Relaxed structures: P63/mmc BaNiO3(10-10) on F-43m BeS(110)

3 cells of BaNiO3(10-10) on 5 of BeS(110), with [0001] along [001]; the film is strained by +2.1% and +2.1% in the plane and −0.9% along its normal. The learned potential PET-MAD placed the film on the substrate, for up to three pairs of terminations. DFT then relaxed up to 6 Å on each side of the interface, with the rest of the substrate held and the rest of the film rigid, and the same atoms of each slab alone.

The interface (30 Ba, 55 Be, 30 Ni, 90 O and 55 S atoms), relaxed in r2SCAN+rVV10:
260
Lattice="0 4.8647 0 -17.1994 0 0 0 0 56" pbc="T T F"
S -15.482 3.59 6.988
S -12.042 3.59 6.988
S -8.602 3.59 6.988
S -5.162 3.59 6.988
S -1.722 3.59 6.988
Be -13.762 4.526 7.48
Be -10.322 4.526 7.48
Be -6.882 4.526 7.48
Be -3.442 4.526 7.48
Be -0.002 4.526 7.48
Be -15.477 2.434 8.738
Be -12.037 2.434 8.738
Be -8.598 2.434 8.738
Be -5.158 2.434 8.738
Be -1.718 2.434 8.738
S -13.758 1.22 8.796
S -10.318 1.22 8.796
S -6.878 1.22 8.796
S -3.438 1.22 8.796
S 0.002 1.22 8.796
S -15.479 3.641 10.494
S -12.039 3.641 10.494
S -8.599 3.641 10.494
S -5.159 3.641 10.494
S -1.72 3.641 10.494
Be -13.759 4.861 10.525
Be -10.319 4.861 10.525
Be -6.879 4.861 10.525
Be -3.439 4.861 10.525
Be 0.001 4.861 10.525
S -13.759 1.216 12.218
S -10.32 1.216 12.218
S -6.88 1.216 12.218
S -3.44 1.216 12.218
S 0 1.216 12.218
Be -15.479 2.432 12.218
Be -12.04 2.432 12.218
Be -8.6 2.432 12.218
Be -5.16 2.432 12.218
Be -1.72 2.432 12.218
Be -13.759 0 13.938
Be -10.32 0 13.938
Be -6.88 0 13.938
Be -3.44 0 13.938
Be 0 0 13.938
S -15.479 3.648 13.938
S -12.04 3.648 13.938
S -8.6 3.648 13.938
S -5.16 3.648 13.938
S -1.72 3.648 13.938
S -13.759 1.216 15.658
S -10.32 1.216 15.658
S -6.88 1.216 15.658
S -3.44 1.216 15.658
S 0 1.216 15.658
Be -15.479 2.432 15.658
Be -12.04 2.432 15.658
Be -8.6 2.432 15.658
Be -5.16 2.432 15.658
Be -1.72 2.432 15.658
Be -13.759 0 17.378
Be -10.32 0 17.378
Be -6.88 0 17.378
Be -3.44 0 17.378
Be 0 0 17.378
S -15.479 3.648 17.378
S -12.04 3.648 17.378
S -8.6 3.648 17.378
S -5.16 3.648 17.378
S -1.72 3.648 17.378
S -13.759 1.216 19.098
S -10.32 1.216 19.098
S -6.88 1.216 19.098
S -3.44 1.216 19.098
S 0 1.216 19.098
Be -15.479 2.432 19.098
Be -12.04 2.432 19.098
Be -8.6 2.432 19.098
Be -5.16 2.432 19.098
Be -1.72 2.432 19.098
Be -6.828 0.002 20.799
S -15.461 3.645 20.803
S -12.021 3.643 20.814
S -8.572 3.648 20.806
S -5.125 3.652 20.837
S -1.714 3.653 20.823
Be -13.745 4.859 20.795
Be -10.292 4.855 20.783
Be -0.005 4.856 20.782
Be -3.422 0.057 20.908
S -17.178 1.231 22.504
S -13.725 1.22 22.539
S -10.281 1.23 22.514
S -6.814 1.244 22.531
Be -15.45 2.423 22.534
Be -12.011 2.438 22.548
Be -8.542 2.428 22.548
Be -5.019 2.48 22.629
Be -1.769 2.457 22.59
S -3.394 1.212 22.679
Be -17.145 4.452 23.682
Be -10.209 4.524 23.792
Be -6.841 4.484 23.751
Be -13.758 4.593 23.938
S -15.44 3.569 24.277
S -8.545 3.563 24.285
S -11.979 3.656 24.291
S -1.581 3.564 24.355
S -5.129 3.669 24.388
Be -3.245 4.72 24.995
O -3.111 0.6 26.344
Ba -17.186 1.369 26.506
Ba -6.101 1.363 26.546
O -14.451 1.082 26.644
O -8.811 1.218 26.689
Ba -11.605 1.402 26.671
O -4.292 3.127 27.301
O -1.792 3.125 27.304
O -15.74 3.519 27.404
O -13.227 3.52 27.397
O -10.042 3.659 27.42
O -7.528 3.658 27.41
Ni -3.046 1.937 27.931
Ni -3.047 4.349 27.903
Ni -8.786 0.003 28.084
Ni -14.473 2.315 28.06
Ni -8.787 2.45 28.085
Ni -14.475 4.734 28.053
O -4.28 0.707 28.613
O -1.796 0.707 28.573
O -15.735 1.09 28.756
O -13.234 1.087 28.776
O -10.026 1.225 28.811
O -7.527 1.228 28.789
O -3.03 3.131 29.334
O -14.483 3.52 29.508
O -8.771 3.653 29.537
Ba -5.957 3.708 29.666
Ba -0.111 3.705 29.655
Ba -11.622 3.794 29.705
Ba -3.029 1.227 31.252
Ba -14.482 1.334 31.257
Ba -8.772 1.357 31.267
O -11.63 1.428 31.433
O -5.897 1.428 31.433
O -0.164 1.428 31.433
O -16.119 3.867 32.155
O -12.872 3.853 32.153
O -10.386 3.867 32.155
O -7.138 3.853 32.153
O -4.653 3.867 32.155
O -1.405 3.853 32.153
Ni -11.628 0.213 32.869
Ni -5.895 0.213 32.869
Ni -0.162 0.213 32.869
Ni -11.628 2.645 32.869
Ni -5.894 2.645 32.869
Ni -0.161 2.645 32.869
O -16.117 1.437 33.581
O -12.87 1.422 33.583
O -10.384 1.437 33.581
O -7.137 1.422 33.583
O -4.651 1.437 33.581
O -1.404 1.422 33.583
O -11.628 3.863 34.304
O -5.895 3.863 34.304
O -0.162 3.863 34.304
Ba -14.494 3.86 34.473
Ba -8.761 3.86 34.473
Ba -3.028 3.86 34.473
Ba -11.627 1.429 36.083
Ba -5.894 1.429 36.083
Ba -0.161 1.429 36.083
O -14.497 1.428 36.251
O -8.764 1.428 36.251
O -3.031 1.428 36.251
O -15.738 3.853 36.971
O -13.253 3.867 36.973
O -10.005 3.853 36.971
O -7.52 3.867 36.973
O -4.272 3.853 36.971
O -1.787 3.867 36.973
Ni -14.495 0.213 37.686
Ni -8.761 0.213 37.686
Ni -3.028 0.213 37.686
Ni -14.494 2.645 37.687
Ni -8.761 2.645 37.687
Ni -3.028 2.645 37.687
O -15.737 1.422 38.401
O -13.251 1.437 38.399
O -10.004 1.422 38.401
O -7.518 1.437 38.399
O -4.271 1.422 38.401
O -1.785 1.437 38.399
O -14.495 3.863 39.122
O -8.761 3.863 39.122
O -3.028 3.863 39.122
Ba -11.627 3.86 39.29
Ba -5.894 3.86 39.29
Ba -0.161 3.86 39.29
Ba -14.494 1.429 40.901
Ba -8.761 1.429 40.901
Ba -3.028 1.429 40.901
O -11.63 1.428 41.068
O -5.897 1.428 41.068
O -0.164 1.428 41.068
O -16.119 3.867 41.791
O -12.872 3.853 41.789
O -10.386 3.867 41.791
O -7.138 3.853 41.789
O -4.653 3.867 41.791
O -1.405 3.853 41.789
Ni -11.628 0.213 42.504
Ni -5.895 0.213 42.504
Ni -0.162 0.213 42.504
Ni -11.628 2.645 42.505
Ni -5.894 2.645 42.505
Ni -0.161 2.645 42.505
O -16.117 1.437 43.217
O -12.87 1.422 43.219
O -10.384 1.437 43.217
O -7.137 1.422 43.219
O -4.651 1.437 43.217
O -1.404 1.422 43.219
O -11.628 3.863 43.94
O -5.895 3.863 43.94
O -0.162 3.863 43.94
Ba -14.494 3.86 44.108
Ba -8.761 3.86 44.108
Ba -3.028 3.86 44.108
Ba -11.627 1.423 45.692
Ba -5.893 1.423 45.692
Ba -0.16 1.423 45.692
O -14.493 1.423 45.923
O -8.76 1.423 45.923
O -3.027 1.423 45.923
O -15.75 3.854 46.658
O -13.235 3.856 46.66
O -10.017 3.854 46.658
O -7.502 3.856 46.66
O -4.284 3.854 46.658
O -1.769 3.856 46.66
Ni -14.492 0.214 47.383
Ni -8.759 0.214 47.383
Ni -3.026 0.214 47.383
Ni -14.493 2.632 47.384
Ni -8.76 2.632 47.384
Ni -3.027 2.632 47.384
O -15.763 1.423 48.053
O -13.222 1.425 48.053
O -10.029 1.423 48.053
O -7.489 1.425 48.053
O -4.296 1.423 48.053
O -1.756 1.425 48.053
O -14.493 3.856 48.783
Ba -11.623 3.852 48.75
O -8.76 3.856 48.783
Ba -5.89 3.852 48.75
O -3.027 3.856 48.783
Ba -0.156 3.852 48.75

The strained slab of P63/mmc BaNiO3(10-10) alone (30 Ba, 30 Ni and 90 O atoms), relaxed in r2SCAN+rVV10:
150
Lattice="0 4.8647 0 -17.1994 0 0 0 0 35.84" pbc="T T F"
O -8.606 1.254 6.846
O -2.873 1.831 6.849
O -14.341 1.85 6.848
Ba -11.47 1.544 6.883
Ba -5.739 1.547 6.884
Ba -0.008 1.615 6.894
O -9.87 3.671 7.568
O -7.342 3.67 7.568
O -15.604 4.297 7.57
O -13.076 4.296 7.568
O -4.137 4.276 7.569
O -1.609 4.276 7.57
Ni -8.606 0.024 8.238
Ni -14.339 0.633 8.249
Ni -2.873 0.613 8.25
Ni -8.606 2.47 8.248
Ni -14.338 3.079 8.24
Ni -2.874 3.059 8.241
O -9.855 1.24 8.963
O -7.357 1.24 8.963
O -4.124 1.843 8.965
O -1.625 1.842 8.969
O -15.587 1.863 8.968
O -13.088 1.863 8.962
O -8.606 3.679 9.696
O -14.338 4.289 9.698
O -2.875 4.269 9.699
Ba -11.472 3.983 9.931
Ba -5.738 3.984 9.931
Ba -0.006 4.045 9.928
Ba -8.605 1.532 11.481
Ba -14.338 1.589 11.48
Ba -2.872 1.589 11.48
O -11.473 1.561 11.677
O -5.74 1.561 11.677
O -0.007 1.561 11.677
O -15.962 4.001 12.399
O -12.714 3.986 12.398
O -10.229 4.001 12.399
O -6.981 3.986 12.398
O -4.496 4.001 12.399
O -1.248 3.986 12.398
Ni -11.471 0.346 13.113
Ni -5.738 0.346 13.113
Ni -0.004 0.346 13.113
Ni -11.47 2.778 13.114
Ni -5.737 2.778 13.114
Ni -0.004 2.778 13.114
O -15.96 1.57 13.826
O -12.713 1.555 13.828
O -10.227 1.57 13.826
O -6.98 1.555 13.828
O -4.494 1.57 13.826
O -1.247 1.555 13.828
O -11.471 3.996 14.549
O -5.738 3.996 14.549
O -0.004 3.996 14.549
Ba -14.337 3.993 14.717
Ba -8.604 3.993 14.717
Ba -2.871 3.993 14.717
Ba -11.47 1.562 16.328
Ba -5.737 1.562 16.328
Ba -0.004 1.562 16.328
O -14.34 1.561 16.495
O -8.607 1.561 16.495
O -2.873 1.561 16.495
O -15.581 3.986 17.215
O -13.096 4.001 17.217
O -9.848 3.986 17.215
O -7.362 4.001 17.217
O -4.115 3.986 17.215
O -1.629 4.001 17.217
Ni -14.337 0.346 17.931
Ni -8.604 0.346 17.931
Ni -2.871 0.346 17.931
Ni -14.337 2.778 17.931
Ni -8.604 2.778 17.931
Ni -2.871 2.778 17.931
O -15.58 1.555 18.646
O -13.094 1.57 18.643
O -9.847 1.555 18.646
O -7.361 1.57 18.643
O -4.113 1.555 18.646
O -1.627 1.57 18.643
O -14.337 3.996 19.367
O -8.604 3.996 19.367
O -2.871 3.996 19.367
Ba -11.47 3.993 19.535
Ba -5.737 3.993 19.535
Ba -0.004 3.993 19.535
Ba -14.337 1.562 21.145
Ba -8.604 1.562 21.145
Ba -2.87 1.562 21.145
O -11.473 1.561 21.313
O -5.74 1.561 21.313
O -0.007 1.561 21.313
O -15.962 4.001 22.035
O -12.714 3.986 22.033
O -10.229 4.001 22.035
O -6.981 3.986 22.033
O -4.496 4.001 22.035
O -1.248 3.986 22.033
Ni -11.471 0.346 22.749
Ni -5.738 0.346 22.749
Ni -0.004 0.346 22.749
Ni -11.47 2.778 22.749
Ni -5.737 2.778 22.749
Ni -0.004 2.778 22.749
O -15.96 1.57 23.461
O -12.713 1.555 23.463
O -10.227 1.57 23.461
O -6.98 1.555 23.463
O -4.494 1.57 23.461
O -1.247 1.555 23.463
O -11.471 3.996 24.184
O -5.738 3.996 24.184
O -0.004 3.996 24.184
Ba -14.337 3.993 24.353
Ba -8.604 3.993 24.353
Ba -2.871 3.993 24.353
Ba -11.469 1.556 25.937
Ba -5.736 1.556 25.937
Ba -0.003 1.556 25.937
O -14.336 1.556 26.168
O -8.602 1.556 26.168
O -2.869 1.556 26.168
O -15.593 3.987 26.902
O -13.078 3.989 26.904
O -9.86 3.987 26.902
O -7.345 3.989 26.904
O -4.127 3.987 26.902
O -1.612 3.989 26.904
Ni -14.335 0.348 27.628
Ni -8.602 0.348 27.628
Ni -2.869 0.348 27.628
Ni -14.336 2.765 27.629
Ni -8.603 2.765 27.629
Ni -2.87 2.765 27.629
O -15.605 1.556 28.298
O -13.065 1.558 28.297
O -9.872 1.556 28.298
O -7.332 1.558 28.297
O -4.139 1.556 28.298
O -1.598 1.558 28.297
O -14.336 3.989 29.028
Ba -11.465 3.986 28.995
O -8.603 3.989 29.028
Ba -5.732 3.986 28.995
O -2.87 3.989 29.028
Ba 0.001 3.986 28.995
